Relaxed structures: R-3m PtCoO2(01-12) on P63/mmc Ti2AlN(10-10)

5 cells of PtCoO2(01-12) on 2 of Ti2AlN(10-10), with [01-1-1] along [1-210]; the film is strained by −3.4% and −3.4% in the plane and +3.0% along its normal. The learned potential PET-MAD placed the film on the substrate, for up to three pairs of terminations. DFT then relaxed up to 6 Å on each side of the interface, with the rest of the substrate held and the rest of the film rigid, and the same atoms of each slab alone.

The interface (20 Al, 25 Co, 20 N, 50 O, 25 Pt and 40 Ti atoms), relaxed in r2SCAN+rVV10:
180
Lattice="5.9503 0 0 0 13.6051 0 0 0 38.4" pbc="T T F"
Al 0.002 10.201 6.65
Al 2.977 10.201 6.65
Ti 1.49 7.944 7.381
Ti 4.465 7.944 7.381
Ti 1.492 12.457 7.384
Ti 4.468 12.457 7.384
N 0.001 0.047 8.008
N 2.977 0.047 8.008
N 0.003 6.752 8.009
N 2.978 6.752 8.009
Ti 1.489 1.142 8.922
Ti 4.464 1.142 8.922
Ti 1.491 5.659 8.923
Ti 4.466 5.659 8.923
Al 1.489 10.204 9.03
Al 4.464 10.204 9.03
Al 0.003 3.402 9.808
Al 2.978 3.402 9.808
Ti 0.001 7.959 9.809
Ti 2.976 7.959 9.809
Ti 0 12.447 9.81
Ti 2.975 12.447 9.81
N 1.488 0.016 10.651
N 4.463 0.016 10.651
N 1.488 6.785 10.651
N 4.463 6.785 10.651
Ti 0.001 1.163 11.517
Ti 2.976 1.163 11.517
Ti 0.001 5.64 11.516
Ti 2.976 5.64 11.516
Al 0 10.204 11.516
Al 2.975 10.204 11.516
Al 1.488 3.401 12.359
Al 4.463 3.401 12.359
Ti 1.488 7.973 12.359
Ti 4.463 7.973 12.359
Ti 1.488 12.435 12.359
Ti 4.463 12.435 12.359
N 0 0 13.217
N 2.975 0 13.217
N 0 6.803 13.217
N 2.975 6.803 13.217
Ti 1.489 1.172 14.111
Ti 4.463 1.155 14.098
Ti 1.489 5.631 14.111
Ti 4.463 5.648 14.099
Al 1.489 10.204 14.07
Al 4.46 10.204 14.066
Al 3.015 3.401 14.825
Al 5.913 3.401 14.77
Ti 2.975 7.968 14.916
Ti 5.95 7.976 14.909
Ti 2.975 12.44 14.916
Ti 5.949 12.432 14.909
N 1.493 6.832 15.81
N 4.456 6.825 15.803
N 1.493 13.576 15.81
N 4.456 13.584 15.803
Al 2.966 10.204 16.558
Al 5.947 10.204 16.553
Ti 5.95 1.103 16.689
Ti 2.979 1.167 16.717
Ti 2.979 5.636 16.717
Ti 5.95 5.7 16.689
Al 1.413 3.402 17.011
Al 4.579 3.402 17.209
Ti 1.486 8.01 17.479
Ti 4.455 7.993 17.472
Ti 1.486 12.399 17.478
Ti 4.455 12.416 17.471
N 0.005 6.978 18.367
N 2.958 6.993 18.376
N 0.005 13.43 18.368
N 2.958 13.415 18.377
Al 2.886 3.402 19.101
Ti 4.442 0.833 19.361
Ti 1.497 0.85 19.362
Al 0.231 3.402 19.422
Ti 1.497 5.954 19.363
Ti 4.442 5.971 19.361
O 4.31 7.452 20.751
O 4.321 10.205 20.823
O 4.31 12.957 20.752
O 4.256 2.039 20.9
O 4.256 4.765 20.9
Co 3.143 0.669 21.436
Co 3.143 6.135 21.436
Co 3.132 3.402 21.459
Pt 0.233 7.477 21.478
Co 3.253 8.861 21.454
Pt 0.226 10.205 21.495
Co 3.253 11.549 21.455
Pt 0.233 12.933 21.479
Pt 0.191 2.025 21.551
Pt 0.191 4.779 21.551
O 2.076 2.03 22.131
O 2.076 4.775 22.131
O 2.101 7.511 22.092
O 2.13 10.205 22.075
O 2.101 12.899 22.092
O 3.768 8.838 23.294
O 3.768 11.571 23.295
O 3.762 0.676 23.372
O 3.759 3.402 23.375
O 3.762 6.128 23.372
Co 2.652 2.037 23.94
Co 2.652 4.768 23.94
Co 2.652 7.487 23.915
Pt 5.627 8.849 23.916
Co 2.66 10.205 23.901
Pt 5.627 11.561 23.916
Co 2.652 12.922 23.916
Pt 5.614 0.673 23.983
Pt 5.613 3.402 23.981
Pt 5.614 6.132 23.983
O 1.544 0.669 24.543
O 1.541 3.402 24.546
O 1.544 6.135 24.543
O 1.542 8.855 24.527
O 1.542 11.554 24.527
O 3.2 2.042 25.749
O 3.2 4.763 25.749
O 3.2 7.487 25.741
O 3.201 10.205 25.735
O 3.2 12.923 25.741
Co 2.092 0.681 26.348
Pt 5.066 2.042 26.348
Co 2.092 3.402 26.348
Pt 5.066 4.763 26.348
Co 2.092 6.123 26.348
Pt 5.066 7.484 26.348
Co 2.092 8.844 26.348
Pt 5.066 10.205 26.348
Co 2.092 11.565 26.348
Pt 5.066 12.926 26.348
O 0.983 2.042 26.946
O 0.983 4.763 26.946
O 0.983 7.484 26.946
O 0.983 10.205 26.946
O 0.983 12.926 26.946
O 2.646 0.68 28.144
O 2.646 3.401 28.144
O 2.646 6.122 28.144
O 2.646 8.843 28.144
O 2.646 11.564 28.144
Pt 4.519 0.68 28.72
Pt 4.519 3.401 28.72
Pt 4.519 6.122 28.72
Pt 4.519 8.843 28.72
Pt 4.519 11.564 28.72
Co 1.547 2.04 28.767
Co 1.547 4.761 28.767
Co 1.547 7.482 28.767
Co 1.547 10.203 28.767
Co 1.547 12.924 28.767
O 0.438 0.679 29.358
O 0.438 3.4 29.358
O 0.438 6.121 29.358
O 0.438 8.842 29.358
O 0.438 11.563 29.358
O 2.095 2.038 30.58
O 2.095 4.759 30.58
O 2.095 7.48 30.58
O 2.095 10.201 30.58
O 2.095 12.922 30.58
Pt 3.998 2.042 31.106
Pt 3.998 4.763 31.106
Pt 3.998 7.484 31.106
Pt 3.998 10.205 31.106
Pt 3.998 12.926 31.106
Co 0.917 0.676 31.16
Co 0.917 3.397 31.16
Co 0.917 6.118 31.16
Co 0.917 8.839 31.16
Co 0.917 11.56 31.16
O 5.826 2.036 31.774
O 5.826 4.757 31.774
O 5.826 7.478 31.774
O 5.826 10.2 31.774
O 5.826 12.921 31.774

The strained slab of R-3m PtCoO2(01-12) alone (25 Co, 50 O and 25 Pt atoms), relaxed in r2SCAN+rVV10:
100
Lattice="5.9503 0 0 0 13.6051 0 0 0 24" pbc="T T F"
O 4.338 2.042 6.579
O 4.338 4.763 6.579
O 4.338 7.484 6.579
O 4.338 10.206 6.579
O 4.338 12.927 6.579
Co 3.297 0.682 7.18
Pt 0.222 2.043 7.234
Co 3.297 3.403 7.18
Pt 0.222 4.764 7.235
Co 3.297 6.124 7.18
Pt 0.222 7.485 7.235
Co 3.297 8.845 7.18
Pt 0.222 10.206 7.235
Co 3.297 11.566 7.18
Pt 0.222 12.927 7.235
O 2.127 2.042 7.765
O 2.127 4.763 7.765
O 2.127 7.484 7.765
O 2.127 10.205 7.765
O 2.127 12.926 7.765
O 3.766 0.682 8.994
O 3.766 3.403 8.994
O 3.766 6.124 8.994
O 3.766 8.845 8.994
O 3.766 11.566 8.994
Pt 5.628 0.682 9.605
Co 2.655 2.042 9.574
Pt 5.628 3.403 9.605
Co 2.655 4.763 9.574
Pt 5.628 6.124 9.605
Co 2.655 7.484 9.574
Pt 5.628 8.845 9.605
Co 2.655 10.205 9.574
Pt 5.628 11.566 9.605
Co 2.655 12.926 9.574
O 1.546 0.682 10.191
O 1.546 3.403 10.191
O 1.546 6.124 10.191
O 1.546 8.845 10.191
O 1.546 11.566 10.191
O 3.205 2.042 11.401
O 3.205 4.763 11.401
O 3.205 7.484 11.401
O 3.205 10.205 11.401
O 3.205 12.926 11.401
Co 2.097 0.681 12.002
Pt 5.072 2.042 12.002
Co 2.097 3.402 12.002
Pt 5.072 4.763 12.002
Co 2.097 6.123 12.002
Pt 5.072 7.484 12.002
Co 2.097 8.845 12.002
Pt 5.072 10.205 12.002
Co 2.097 11.566 12.002
Pt 5.072 12.926 12.002
O 0.988 2.042 12.6
O 0.988 4.763 12.6
O 0.988 7.484 12.6
O 0.988 10.205 12.6
O 0.988 12.926 12.6
O 2.651 0.68 13.798
O 2.651 3.401 13.798
O 2.651 6.122 13.798
O 2.651 8.843 13.798
O 2.651 11.564 13.798
Pt 4.524 0.68 14.374
Co 1.552 2.04 14.421
Pt 4.524 3.401 14.374
Co 1.552 4.761 14.421
Pt 4.524 6.122 14.374
Co 1.552 7.482 14.421
Pt 4.524 8.843 14.374
Co 1.552 10.203 14.421
Pt 4.524 11.564 14.374
Co 1.552 12.924 14.421
O 0.443 0.68 15.012
O 0.443 3.401 15.012
O 0.443 6.122 15.012
O 0.443 8.843 15.012
O 0.443 11.564 15.012
O 2.101 2.038 16.234
O 2.101 4.759 16.234
O 2.101 7.48 16.234
O 2.101 10.201 16.234
O 2.101 12.922 16.234
Co 0.922 0.676 16.814
Pt 4.003 2.043 16.761
Co 0.922 3.397 16.814
Pt 4.003 4.764 16.761
Co 0.922 6.119 16.814
Pt 4.003 7.485 16.761
Co 0.922 8.84 16.814
Pt 4.003 10.206 16.761
Co 0.922 11.561 16.814
Pt 4.003 12.927 16.761
O 5.831 2.037 17.428
O 5.831 4.758 17.428
O 5.831 7.479 17.428
O 5.831 10.2 17.428
O 5.831 12.921 17.428
